Relaxed structures from a DFT study of these cases:
- off-center O on Si's site in NiSi2 (Fm-3m)
- interstitial O in NiSi2 (Fm-3m)
- off-center O on Ni's site in NiSi2 (Fm-3m)

They can include metastable forms and reference structures, such as a clean host or a free molecule. Learned potentials proposed many of the starting structures, and made any amorphous part.

A periodic cell (Ni64OSi128), relaxed in r2SCAN:
193
Lattice="0 10.7726 10.7726 10.7726 0 10.7726 10.7726 10.7726 0" pbc="T T T"
Ni 2.702 2.721 0.034
Ni 5.359 5.377 0.034
Ni 8.069 8.082 0.022
Ni 10.771 10.783 0.022
Si 4.321 3.759 1.199
Si 1.358 1.359 1.365
Si 6.72 6.722 1.365
Si 9.422 9.43 1.356
O 3.799 4.281 2.693
Ni 10.772 8.08 2.693
Si 4.091 1.287 4.036
Si 6.793 3.988 4.036
Si 6.72 6.722 4.021
Si 9.421 6.73 4.034
Si 6.722 9.432 4.031
Si 9.422 9.43 4.03
Si 12.122 9.431 4.034
Si 9.42 12.13 4.031
Si 12.13 12.132 4.021
Si 1.28 4.109 4.069
Si 3.97 6.799 4.069
Si 4.321 3.759 4.187
Ni 2.702 2.721 5.353
Ni 5.359 5.377 5.353
Ni 8.069 8.082 5.364
Ni 10.771 10.783 5.364
Si 6.743 1.336 6.746
Si 6.73 4.034 6.719
Si 9.439 4.036 6.741
Si 4.025 6.739 6.718
Si 6.715 6.728 6.696
Si 9.415 6.736 6.71
Si 12.117 6.735 6.721
Si 6.73 9.422 6.72
Si 9.42 9.432 6.702
Si 12.116 9.437 6.71
Si 14.816 9.413 6.741
Si 6.731 12.121 6.726
Si 9.43 12.122 6.72
Si 12.124 12.137 6.696
Si 14.818 12.122 6.719
Si 12.113 14.827 6.718
Si 4.03 4.05 6.759
Si 1.328 6.752 6.762
Si 4.033 9.454 6.76
Si 9.398 14.819 6.76
Ni 8.057 5.388 8.041
Ni 10.762 8.09 8.046
Ni 13.464 10.795 8.041
Ni 5.389 2.69 8.077
Ni 10.785 2.696 8.101
Ni 2.687 5.392 8.078
Ni 13.46 5.392 8.081
Ni 5.384 8.068 8.058
Ni 16.156 8.068 8.101
Ni 2.691 10.795 8.117
Ni 8.082 10.77 8.059
Ni 18.855 10.77 8.1
Ni 5.389 13.463 8.082
Ni 10.785 13.468 8.058
Ni 8.057 16.161 8.117
Ni 10.762 18.863 8.113
Si 9.43 1.349 9.439
Si 6.735 4.042 9.416
Si 9.398 4.046 9.398
Si 12.113 4.054 9.441
Si 4.039 6.736 9.421
Si 6.729 6.729 9.408
Si 9.396 6.746 9.375
Si 14.798 6.739 9.441
Si 12.1 6.752 9.397
Si 1.343 9.437 9.448
Si 4.043 9.413 9.418
Si 6.736 9.411 9.394
Si 9.425 9.427 9.406
Si 17.503 9.422 9.439
Si 12.106 9.456 9.375
Si 14.806 9.454 9.398
Si 4.046 12.122 9.44
Si 6.743 12.109 9.413
Si 9.441 12.116 9.394
Si 12.123 12.123 9.408
Si 14.81 12.118 9.416
Si 17.503 12.121 9.433
Si 6.73 14.806 9.44
Si 9.439 14.809 9.418
Si 12.116 14.813 9.421
Si 14.812 14.813 9.425
Si 9.415 17.509 9.448
Si 12.117 17.507 9.438
Ni 10.71 5.417 10.709
Ni 8.078 8.079 10.748
Ni 13.435 8.142 10.709
Ni 5.403 10.741 10.748
Ni 10.773 10.774 10.748
Ni 8.111 13.449 10.748
Ni 8.081 2.701 10.772
Ni 5.39 5.387 10.766
Ni 2.696 8.081 10.777
Ni 16.151 10.771 10.772
Ni 13.466 13.462 10.766
Ni 10.771 16.156 10.777
Si 12.052 6.8 12.03
Si 9.434 4.049 12.105
Si 12.053 4.109 12.09
Si 6.743 6.726 12.109
Si 9.416 6.746 12.109
Si 14.743 6.799 12.09
Si 4.056 9.407 12.117
Si 6.757 9.403 12.114
Si 9.452 9.4 12.089
Si 12.107 9.436 12.109
Si 14.803 9.419 12.105
Si 17.495 9.432 12.128
Si 6.86 11.992 12.068
Si 4.091 12.059 12.123
Si 9.449 12.095 12.114
Si 12.126 12.109 12.109
Si 14.81 12.117 12.121
Si 17.504 12.121 12.115
Si 20.193 12.13 12.128
Si 6.793 14.761 12.123
Si 9.445 14.796 12.117
Si 12.124 14.807 12.119
Si 14.815 14.81 12.115
Si 17.508 14.815 12.121
Si 9.421 17.503 12.125
Si 12.12 17.504 12.121
Si 14.818 17.501 12.119
Si 12.122 20.204 12.125
Ni 10.763 2.703 13.466
Ni 8.095 5.387 13.466
Ni 13.232 5.62 13.466
Ni 5.406 8.07 13.466
Ni 10.762 8.09 13.466
Ni 16.149 8.089 13.466
Ni 8.163 10.689 13.466
Ni 2.713 10.765 13.466
Ni 13.465 10.757 13.466
Ni 18.845 10.78 13.466
Ni 5.64 13.212 13.466
Ni 10.782 13.446 13.466
Ni 16.16 13.465 13.466
Ni 8.088 16.14 13.466
Ni 13.469 16.156 13.466
Si 9.416 6.746 14.822
Si 6.757 9.403 14.818
Si 9.452 9.4 14.843
Si 12.107 9.436 14.822
Si 14.803 9.419 14.827
Si 9.449 12.095 14.818
Si 12.126 12.109 14.823
Si 14.81 12.117 14.811
Si 17.504 12.121 14.817
Si 9.445 14.796 14.814
Si 12.124 14.807 14.813
Si 14.815 14.81 14.816
Si 17.508 14.815 14.811
Si 20.206 14.822 14.827
Si 12.12 17.504 14.81
Si 14.818 17.501 14.813
Si 17.516 17.499 14.823
Si 14.829 20.18 14.814
Si 12.052 6.8 14.901
Si 6.86 11.992 14.864
Ni 13.435 8.142 16.223
Ni 10.773 10.774 16.184
Ni 16.151 10.771 16.16
Ni 8.111 13.449 16.184
Ni 13.466 13.462 16.166
Ni 18.853 13.474 16.16
Ni 10.771 16.156 16.155
Ni 16.163 16.159 16.166
Ni 21.482 16.19 16.223
Ni 13.469 18.853 16.155
Ni 18.85 18.852 16.184
Ni 16.176 21.514 16.184
Si 9.425 9.427 17.526
Si 9.441 12.116 17.538
Si 12.123 12.123 17.524
Si 14.81 12.118 17.516
Si 12.116 14.813 17.511
Si 14.812 14.813 17.506
Si 17.507 14.815 17.516
Si 14.812 17.508 17.511
Si 17.502 17.502 17.524
Si 17.509 20.184 17.538
Si 12.106 9.456 17.557
Si 20.169 17.518 17.557
Si 12.124 12.137 20.235
Si 14.802 14.823 20.173
Si 17.488 17.501 20.235
Si 20.193 20.204 20.229

A periodic cell (Ni63OSi128), relaxed in r2SCAN:
192
Lattice="0 10.7726 10.7726 10.7726 0 10.7726 10.7726 10.7726 0" pbc="T T T"
Ni 2.89 2.888 0
Si 6.813 6.821 1.347
Si 9.552 9.578 1.341
Si 1.522 1.543 1.422
Si 4.148 4.154 1.364
Ni 5.394 2.702 2.695
Ni 2.697 5.398 2.703
Ni 8.078 5.397 2.694
Ni 10.751 8.037 2.749
Ni 5.389 8.08 2.702
Ni 10.767 13.428 2.674
Ni 7.997 10.752 2.789
Si 4.014 1.345 4.004
Si 1.344 4.026 4.024
Si 4.043 4.043 4.042
Si 6.735 4.049 4.041
Si 4.043 6.739 4.049
Si 6.733 6.735 4.048
Si 12.107 9.415 4.038
Si 9.415 6.718 4.07
Si 6.698 9.41 4.094
Si 9.407 9.411 4.056
Si 9.402 12.11 4.053
Si 12.106 12.104 4.053
Ni 2.693 2.691 5.381
Ni 8.076 2.698 5.377
Ni 5.387 5.387 5.391
Ni 10.766 5.366 5.416
Ni 2.694 8.081 5.391
Ni 8.07 8.065 5.418
Ni 5.347 10.765 5.442
Ni 10.768 10.771 5.397
Ni 8.076 13.471 5.396
Si 6.689 1.344 6.679
Si 4.036 4.036 6.728
Si 6.731 4.035 6.732
Si 1.34 6.71 6.705
Si 4.036 6.73 6.735
Si 12.119 6.734 6.732
Si 9.422 9.422 6.739
Si 12.117 9.42 6.73
Si 14.812 9.427 6.722
Si 6.728 12.121 6.743
Si 9.419 12.118 6.736
Si 12.117 12.12 6.733
Si 14.808 12.111 6.716
Si 9.424 14.818 6.731
Si 12.113 14.808 6.719
Si 9.421 4.017 6.753
Si 6.726 6.719 6.754
Si 9.42 6.717 6.752
Si 4.007 9.421 6.776
Si 6.72 9.417 6.755
Ni 8.073 5.366 8.097
Ni 5.376 8.066 8.096
Ni 10.771 8.075 8.084
Ni 2.641 10.768 8.134
Ni 8.075 10.77 8.086
Ni 13.466 10.77 8.074
Ni 10.77 13.469 8.077
Ni 16.155 13.456 8.069
Ni 13.455 16.154 8.071
Si 9.362 1.266 9.372
Si 6.74 4.003 9.433
Si 9.438 4.027 9.439
Si 12.147 4.063 9.429
Si 4.038 6.707 9.431
Si 6.729 6.718 9.433
Si 9.425 6.72 9.428
Si 12.133 6.745 9.427
Si 14.831 6.752 9.421
Si 1.282 9.368 9.442
Si 4.036 9.425 9.44
Si 6.725 9.42 9.431
Si 9.426 9.424 9.43
Si 12.123 9.427 9.425
Si 14.828 9.436 9.42
Si 17.52 9.438 9.414
Si 4.059 12.145 9.438
Si 6.743 12.134 9.429
Si 9.426 12.124 9.426
Si 12.12 12.121 9.422
Si 14.813 12.116 9.425
Si 17.509 12.108 9.398
Si 6.749 14.836 9.425
Si 9.435 14.831 9.422
Si 12.118 14.812 9.427
Si 14.81 14.804 9.416
Si 9.437 17.525 9.423
Si 12.117 17.512 9.405
O 11.633 0.998 10.773
Ni 10.789 5.393 10.773
Ni 16.266 5.5 10.773
Ni 8.078 8.071 10.773
Ni 13.483 8.091 10.773
Ni 18.971 8.207 10.773
Ni 5.397 10.785 10.773
Ni 10.775 10.775 10.773
Ni 16.166 10.782 10.773
Ni 18.879 13.418 10.773
Ni 8.09 13.485 10.773
Ni 13.467 13.464 10.773
Ni 16.167 16.127 10.773
Ni 10.785 16.166 10.773
Ni 13.479 18.823 10.773
Si 9.438 4.027 12.107
Si 12.147 4.063 12.117
Si 6.729 6.718 12.112
Si 9.425 6.72 12.117
Si 12.133 6.745 12.118
Si 14.831 6.752 12.124
Si 4.036 9.425 12.105
Si 6.725 9.42 12.115
Si 9.426 9.424 12.116
Si 12.123 9.427 12.12
Si 14.828 9.436 12.125
Si 17.52 9.438 12.132
Si 4.059 12.145 12.107
Si 6.743 12.134 12.116
Si 9.426 12.124 12.119
Si 12.12 12.121 12.123
Si 14.813 12.116 12.121
Si 17.509 12.108 12.147
Si 6.749 14.836 12.12
Si 9.435 14.831 12.123
Si 12.118 14.812 12.118
Si 14.81 14.804 12.129
Si 17.512 14.776 12.112
Si 9.437 17.525 12.122
Si 12.117 17.512 12.14
Si 14.811 17.479 12.115
Si 12.055 20.14 12.103
Si 20.134 12.039 12.174
Ni 18.845 16.138 13.449
Ni 16.149 18.838 13.45
Ni 13.413 21.54 13.411
Ni 10.771 8.075 13.462
Ni 8.075 10.77 13.459
Ni 13.466 10.77 13.471
Ni 10.77 13.469 13.468
Ni 16.155 13.456 13.476
Ni 13.455 16.154 13.474
Si 9.42 6.717 14.793
Si 12.119 6.734 14.813
Si 6.72 9.417 14.791
Si 9.422 9.422 14.806
Si 12.117 9.42 14.815
Si 14.812 9.427 14.824
Si 6.728 12.121 14.802
Si 9.419 12.118 14.809
Si 12.117 12.12 14.812
Si 14.808 12.111 14.829
Si 9.424 14.818 14.814
Si 12.113 14.808 14.826
Si 14.809 14.809 14.817
Si 17.503 14.807 14.813
Si 20.194 14.789 14.793
Si 12.113 17.482 14.84
Si 14.809 17.503 14.81
Si 17.499 17.492 14.791
Si 14.779 20.193 14.769
Si 17.462 12.117 14.866
Ni 10.766 5.366 16.129
Ni 8.07 8.065 16.127
Ni 5.347 10.765 16.104
Ni 10.768 10.771 16.148
Ni 13.466 13.463 16.164
Ni 16.159 16.16 16.154
Ni 13.467 18.854 16.155
Si 9.407 9.411 17.489
Si 12.107 9.415 17.507
Si 9.402 12.11 17.492
Si 12.106 12.104 17.492
Si 14.786 12.117 17.541
Si 12.116 14.799 17.521
Si 14.815 14.816 17.504
Si 17.508 14.821 17.505
Si 14.816 17.511 17.496
Si 17.506 17.507 17.497
Si 20.187 17.49 17.475
Si 17.471 20.183 17.451
Ni 13.47 16.171 18.843
Ni 21.524 18.81 18.796
Ni 16.161 18.853 18.843
Ni 18.77 21.525 18.756
Ni 10.767 13.428 18.871
Ni 16.166 13.474 18.851
Ni 18.851 16.169 18.851
Si 12.295 12.316 20.123
Si 14.921 14.927 20.182
Si 17.585 17.593 20.199
Si 20.325 20.351 20.204

A periodic cell (Ni64OSi127), relaxed in r2SCAN:
192
Lattice="0 10.7726 10.7726 10.7726 0 10.7726 10.7726 10.7726 0" pbc="T T T"
O 1.347 2.514 1.347
Si 4.062 4.038 1.32
Si 6.737 6.735 1.342
Si 9.44 9.442 1.341
Ni 5.398 2.707 2.697
Ni 8.08 5.391 2.692
Ni 5.375 8.063 2.692
Ni 10.772 8.087 2.694
Ni 8.05 10.741 2.701
Ni 10.686 13.451 2.78
Si 4.03 1.358 4.03
Si 4.037 4.033 4.037
Si 6.735 4.042 4.039
Si 4.032 6.715 4.032
Si 6.732 6.73 4.04
Si 9.43 6.738 4.035
Si 6.721 9.409 4.041
Si 9.428 9.424 4.038
Si 12.125 9.442 4.026
Si 9.421 12.074 4.045
Si 12.114 12.094 4.029
Si 1.32 4.038 4.062
Ni 5.392 0.012 5.392
Ni 2.697 2.707 5.398
Ni 8.079 2.7 5.387
Ni 5.386 5.384 5.386
Ni 10.774 5.391 5.386
Ni 2.692 8.063 5.375
Ni 8.078 8.074 5.388
Ni 13.468 8.077 5.39
Ni 10.764 10.741 5.416
Ni 5.387 10.764 5.387
Ni 8.078 13.453 5.388
Si 6.733 1.353 6.733
Si 4.039 4.042 6.735
Si 6.733 4.042 6.733
Si 9.426 4.042 6.73
Si 1.342 6.735 6.737
Si 4.04 6.73 6.732
Si 6.733 6.727 6.733
Si 9.426 6.73 6.734
Si 12.123 6.735 6.729
Si 4.041 9.409 6.721
Si 6.733 9.421 6.733
Si 9.425 9.409 6.744
Si 12.12 9.412 6.739
Si 14.814 9.432 6.724
Si 6.733 12.108 6.733
Si 9.426 12.109 6.734
Si 12.117 12.117 6.705
Si 14.814 12.129 6.728
Si 9.42 14.808 6.734
Si 12.117 14.816 6.734
Ni 2.701 10.741 8.05
Ni 8.074 0.012 8.074
Ni 5.387 2.7 8.079
Ni 10.769 2.707 8.068
Ni 2.692 5.391 8.08
Ni 8.08 5.384 8.08
Ni 5.388 8.074 8.078
Ni 10.774 8.063 8.091
Ni 16.163 8.091 8.076
Ni 8.079 10.764 8.079
Ni 13.466 10.779 8.068
Ni 5.388 13.453 8.078
Ni 10.772 13.464 8.074
Si 9.436 1.358 9.436
Si 6.73 4.042 9.426
Si 9.428 4.033 9.428
Si 12.145 4.038 9.403
Si 4.035 6.738 9.43
Si 6.734 6.73 9.426
Si 9.434 6.715 9.434
Si 12.126 6.72 9.424
Si 14.82 6.735 9.418
Si 1.341 9.442 9.44
Si 4.038 9.424 9.428
Si 6.744 9.409 9.425
Si 9.427 9.419 9.427
Si 12.122 9.427 9.42
Si 14.815 9.435 9.423
Si 17.514 9.432 9.424
Si 4.045 12.074 9.421
Si 6.734 12.109 9.426
Si 9.424 12.115 9.424
Si 12.119 12.12 9.421
Si 14.816 12.121 9.423
Si 17.511 12.129 9.425
Si 6.734 14.808 9.42
Si 9.425 14.815 9.425
Si 12.118 14.816 9.425
Si 14.813 14.818 9.425
Si 9.424 17.511 9.424
Si 12.12 17.518 9.428
Ni 2.78 13.451 10.686
Ni 8.068 2.707 10.769
Ni 5.386 5.391 10.774
Ni 10.785 5.369 10.785
Ni 2.694 8.087 10.772
Ni 8.091 8.063 10.774
Ni 13.474 8.082 10.765
Ni 18.848 8.077 10.77
Ni 5.416 10.741 10.764
Ni 10.772 10.771 10.772
Ni 16.171 10.779 10.773
Ni 8.074 13.464 10.772
Ni 13.467 13.469 10.771
Ni 10.774 16.169 10.774
Si 9.403 4.038 12.145
Si 12.119 4.14 12.119
Si 6.729 6.735 12.123
Si 9.424 6.72 12.126
Si 14.814 6.72 12.112
Si 12.119 6.767 12.119
Si 4.026 9.442 12.125
Si 6.739 9.412 12.12
Si 9.42 9.427 12.122
Si 12.119 9.428 12.119
Si 14.818 9.427 12.117
Si 17.499 9.412 12.119
Si 4.029 12.094 12.114
Si 6.705 12.117 12.117
Si 9.421 12.12 12.119
Si 12.119 12.124 12.119
Si 14.818 12.12 12.119
Si 17.533 12.117 12.121
Si 20.209 12.094 12.124
Si 6.734 14.816 12.117
Si 9.425 14.816 12.118
Si 12.119 14.823 12.119
Si 14.814 14.816 12.121
Si 17.504 14.816 12.121
Si 9.428 17.518 12.12
Si 12.119 17.546 12.119
Si 14.81 17.518 12.118
Si 12.119 20.305 12.119
Ni 13.453 5.369 13.453
Ni 5.39 8.077 13.468
Ni 10.765 8.082 13.474
Ni 8.068 10.779 13.466
Ni 13.466 10.771 13.466
Ni 10.771 13.469 13.467
Ni 16.165 13.464 13.466
Ni 13.465 16.169 13.465
Ni 18.836 16.167 13.478
Ni 13.519 21.514 13.519
Si 9.418 6.735 14.82
Si 12.112 6.72 14.814
Si 6.724 9.432 14.814
Si 9.423 9.435 14.815
Si 12.117 9.427 14.818
Si 14.812 9.419 14.812
Si 6.728 12.129 14.814
Si 9.423 12.121 14.816
Si 12.119 12.12 14.818
Si 14.815 12.115 14.815
Si 17.504 12.109 14.813
Si 9.425 14.818 14.813
Si 12.121 14.816 14.814
Si 14.814 14.815 14.814
Si 17.505 14.808 14.819
Si 20.183 14.819 14.828
Si 12.118 17.518 14.81
Si 14.814 17.511 14.814
Si 17.504 17.51 14.819
Si 14.826 20.194 14.826
Ni 8.076 8.091 16.163
Ni 10.773 10.779 16.171
Ni 13.466 13.464 16.165
Ni 16.162 16.16 16.162
Ni 21.533 16.167 16.175
Si 9.424 9.432 17.514
Si 12.119 9.412 17.499
Si 9.425 12.129 17.511
Si 12.121 12.117 17.533
Si 14.813 12.109 17.504
Si 12.121 14.816 17.504
Si 14.819 14.808 17.505
Si 17.506 14.805 17.506
Si 14.819 17.51 17.504
Si 17.506 17.511 17.506
Si 20.193 17.51 17.507
Si 17.506 20.21 17.506
Ni 10.77 8.077 18.848
Ni 13.478 16.167 18.836
Ni 18.849 16.16 18.849
Si 12.124 12.094 20.209
Si 14.828 14.819 20.183
Si 17.507 17.51 20.193
Si 20.185 20.194 20.185
Ni 16.175 16.167 21.533
Ni 21.492 21.514 21.492
